Relaxed surfaces of Ta4CN (C2/m)

Miller indices refer to the conventional cell with roughly a = 11.2 Å, b = 3.1 Å, c = 5.4 Å, beta = 118.7°. A slab's termination, or an adsorbate's site, needn't be the most stable one. Unless it was free, the lattice is the bulk crystal's, which may come from another functional.

A (100) slab (2 C, 2 N and 8 Ta atoms), relaxed in r2SCAN:
12
Lattice="3.1001 0 0 0 5.3679 0 0 0 22.2975" pbc="T T F"
Ta 0 1.768 7.49
Ta 1.55 4.462 7.472
N 1.55 2.674 8.705
C 0 5.353 8.695
Ta 1.55 0.879 9.929
Ta 0 3.578 9.942
Ta 0 1.777 12.368
Ta 1.55 4.446 12.355
C 1.55 2.671 13.602
N 0 5.35 13.592
Ta 1.55 0.888 14.808
Ta 0 3.562 14.825

A (100) slab with F added as an adsorbate (4 C, 1 F, 4 N and 16 Ta atoms), relaxed in r2SCAN with the first 12 atoms held:
25
Lattice="3.1001 5.3679 0 -3.1001 5.3679 0 0 0 22.2975" pbc="T T F"
Ta 0 1.768 6.24
Ta -1.55 4.462 6.222
Ta 1.55 4.462 6.222
Ta 0 7.136 6.24
C 0 5.353 7.445
C 0 10.72 7.445
N -1.55 8.042 7.455
N 1.55 8.042 7.455
Ta 0 3.578 8.692
Ta -1.55 6.247 8.679
Ta 1.55 6.247 8.679
Ta 0 8.946 8.692
Ta 0.006 1.77 11.087
Ta -1.547 4.435 11.093
Ta 1.558 4.435 11.093
Ta 0.006 7.136 11.11
N 0.006 5.337 12.338
C -1.549 8.025 12.346
C 1.56 8.024 12.346
N 0.005 10.723 12.34
Ta 0.006 3.525 13.585
Ta -1.559 6.25 13.578
Ta 1.571 6.25 13.578
Ta 0.006 8.924 13.553
F 0.006 5.359 14.918

A (100) slab with F added as an adsorbate (4 C, 1 F, 4 N and 16 Ta atoms), relaxed in r2SCAN with the first 12 atoms held:
25
Lattice="3.1001 5.3679 0 -3.1001 5.3679 0 0 0 22.2975" pbc="T T F"
Ta 0 1.768 6.24
Ta -1.55 4.462 6.222
Ta 1.55 4.462 6.222
Ta 0 7.136 6.24
C 0 5.353 7.445
C 0 10.72 7.445
N -1.55 8.042 7.455
N 1.55 8.042 7.455
Ta 0 3.578 8.692
Ta -1.55 6.247 8.679
Ta 1.55 6.247 8.679
Ta 0 8.946 8.692
Ta 0.003 1.785 11.11
Ta -1.55 4.463 11.092
Ta 1.55 4.454 11.07
Ta -0.003 7.153 11.11
C -1.55 2.686 12.33
C 1.55 2.691 12.342
N 0.018 5.354 12.335
N 3.082 5.354 12.335
Ta -1.55 6.261 13.531
Ta 0.005 3.576 13.584
Ta 1.55 6.272 13.579
Ta -0.005 8.944 13.584
F 1.55 8.036 14.962

A (100) slab with F added as an adsorbate (4 C, 1 F, 4 N and 16 Ta atoms), relaxed in r2SCAN with the first 12 atoms held:
25
Lattice="3.1001 5.3679 0 -3.1001 5.3679 0 0 0 22.2975" pbc="T T F"
Ta 0 1.768 6.24
Ta -1.55 4.462 6.222
Ta 1.55 4.462 6.222
Ta 0 7.136 6.24
C 0 5.353 7.445
C 0 10.72 7.445
N -1.55 8.042 7.455
N 1.55 8.042 7.455
Ta 0 3.578 8.692
Ta -1.55 6.247 8.679
Ta 1.55 6.247 8.679
Ta 0 8.946 8.692
Ta 0 1.766 11.13
Ta -1.546 4.445 11.108
Ta 1.546 4.445 11.108
Ta 0 7.152 11.119
N 0 5.343 12.263
N 0 0.001 12.369
C -1.537 2.668 12.361
C 1.537 2.668 12.361
Ta 0 8.94 13.524
Ta 0 3.613 13.567
Ta -1.456 6.242 13.555
Ta 1.456 6.242 13.555
F 0 1.727 14.793

A (100) slab with F added as an adsorbate (4 C, 1 F, 4 N and 16 Ta atoms), relaxed in r2SCAN with the first 12 atoms held:
25
Lattice="3.1001 5.3679 0 -3.1001 5.3679 0 0 0 22.2975" pbc="T T F"
Ta 0 1.768 6.24
Ta -1.55 4.462 6.222
Ta 1.55 4.462 6.222
Ta 0 7.136 6.24
C 0 5.353 7.445
C 0 10.72 7.445
N -1.55 8.042 7.455
N 1.55 8.042 7.455
Ta 0 3.578 8.692
Ta -1.55 6.247 8.679
Ta 1.55 6.247 8.679
Ta 0 8.946 8.692
Ta 0 1.8 11.13
Ta -1.542 4.45 11.105
Ta 1.542 4.45 11.105
Ta 0 7.155 11.097
N 0 5.343 12.321
N 0 10.723 12.306
C -1.541 2.686 12.356
C 1.541 2.686 12.356
Ta -1.542 6.243 13.501
Ta 1.542 6.243 13.501
Ta 0 8.937 13.517
Ta 0 3.568 13.795
F 0 3.469 15.666
